Relaxed structures from a DFT study of PF2O adsorbed on Co(0001)

They can include metastable forms and reference structures, such as a clean host or a free molecule. Learned potentials proposed many of the starting structures, and made any amorphous part.

A slab (Co64F2OP, net moment 103.7 μB), relaxed in rev-vdW-DF2 with the first 32 atoms held:
68
Lattice="9.913 0 0 -4.9565 8.5849 0 0 0 22.5" pbc="T T F"
Co 0 1.431 6
Co 2.478 1.431 6
Co 4.957 1.431 6
Co 7.435 1.431 6
Co -1.239 3.577 6
Co 1.239 3.577 6
Co 3.717 3.577 6
Co 6.196 3.577 6
Co -2.478 5.723 6
Co 0 5.723 6
Co 2.478 5.723 6
Co 4.957 5.723 6
Co -3.717 7.87 6
Co -1.239 7.87 6
Co 1.239 7.87 6
Co 3.717 7.87 6
Co 1.239 0.715 8.001
Co 3.717 0.715 8.001
Co 6.196 0.715 8.001
Co 8.674 0.715 8.001
Co 0 2.862 8.001
Co 2.478 2.862 8.001
Co 4.957 2.862 8.001
Co 7.435 2.862 8.001
Co -1.239 5.008 8.001
Co 1.239 5.008 8.001
Co 3.717 5.008 8.001
Co 6.196 5.008 8.001
Co -2.478 7.154 8.001
Co 0 7.154 8.001
Co 2.478 7.154 8.001
Co 4.957 7.154 8.001
Co 0.007 1.427 10.035
Co 2.486 1.427 10.034
Co 4.966 1.439 10.048
Co 7.439 1.424 10.024
Co -1.231 3.576 10.024
Co 1.247 3.575 10.034
Co 3.733 3.569 10.048
Co -2.481 5.711 10.048
Co 0.002 5.723 10.041
Co 2.481 5.721 10.037
Co 4.971 5.713 10.048
Co -3.71 7.865 10.034
Co -1.233 7.866 10.032
Co 1.24 7.868 10.041
Co 3.723 7.863 10.034
Co 6.209 3.569 10.072
Co 1.25 0.709 11.973
Co 3.722 0.716 11.972
Co 6.205 0.707 11.976
Co 8.693 0.698 11.975
Co 7.525 2.809 12.005
Co 0.024 2.854 11.974
Co 2.468 2.853 11.97
Co 4.926 2.872 12.045
Co -1.227 5.003 11.976
Co 1.23 5.008 11.978
Co 3.677 5.031 11.965
Co 6.172 5.029 12.046
Co -2.476 7.15 11.972
Co -0.008 7.159 11.978
Co 2.473 7.162 11.978
Co 4.958 7.167 11.97
O 5.502 3.977 13.768
P 6.853 3.194 13.962
F 6.502 2.031 14.986
F -2.225 4.073 14.989

A slab (Co64F2OP, net moment 103.7 μB), relaxed in rev-vdW-DF2 with the first 32 atoms held:
68
Lattice="9.913 0 0 -4.9565 8.5849 0 0 0 22.5" pbc="T T F"
Co 0 1.431 6
Co 2.478 1.431 6
Co 4.957 1.431 6
Co 7.435 1.431 6
Co -1.239 3.577 6
Co 1.239 3.577 6
Co 3.717 3.577 6
Co 6.196 3.577 6
Co -2.478 5.723 6
Co 0 5.723 6
Co 2.478 5.723 6
Co 4.957 5.723 6
Co -3.717 7.87 6
Co -1.239 7.87 6
Co 1.239 7.87 6
Co 3.717 7.87 6
Co 1.239 0.715 8.001
Co 3.717 0.715 8.001
Co 6.196 0.715 8.001
Co 8.674 0.715 8.001
Co 0 2.862 8.001
Co 2.478 2.862 8.001
Co 4.957 2.862 8.001
Co 7.435 2.862 8.001
Co -1.239 5.008 8.001
Co 1.239 5.008 8.001
Co 3.717 5.008 8.001
Co 6.196 5.008 8.001
Co -2.478 7.154 8.001
Co 0 7.154 8.001
Co 2.478 7.154 8.001
Co 4.957 7.154 8.001
Co 0.003 1.429 10.036
Co 2.493 1.421 10.048
Co 4.954 1.419 10.047
Co 7.436 1.431 10.04
Co -1.238 3.576 10.041
Co 1.245 3.571 10.034
Co 3.724 3.572 10.034
Co 6.201 3.574 10.032
Co -2.469 5.731 10.048
Co 0.005 5.717 10.024
Co 2.485 5.719 10.035
Co 4.964 5.72 10.034
Co -3.702 7.862 10.048
Co 1.247 7.869 10.024
Co 3.725 7.868 10.034
Co -1.226 7.862 10.071
Co 1.199 0.739 11.964
Co 3.694 0.737 12.045
Co 6.207 0.711 11.975
Co 8.664 0.716 11.978
Co -0.005 2.87 11.978
Co 2.48 2.875 11.97
Co 4.958 2.858 11.971
Co 7.427 2.866 11.978
Co -1.229 5 11.976
Co 1.258 4.991 11.975
Co 3.728 5.002 11.973
Co 6.2 5.009 11.971
Co 0.09 7.102 12.005
Co 2.502 7.147 11.974
Co 4.945 7.146 11.969
Co -2.509 7.164 12.045
O -1.934 8.274 13.769
P -0.58 7.496 13.962
F -0.923 6.337 14.993
F 0.254 8.384 14.982
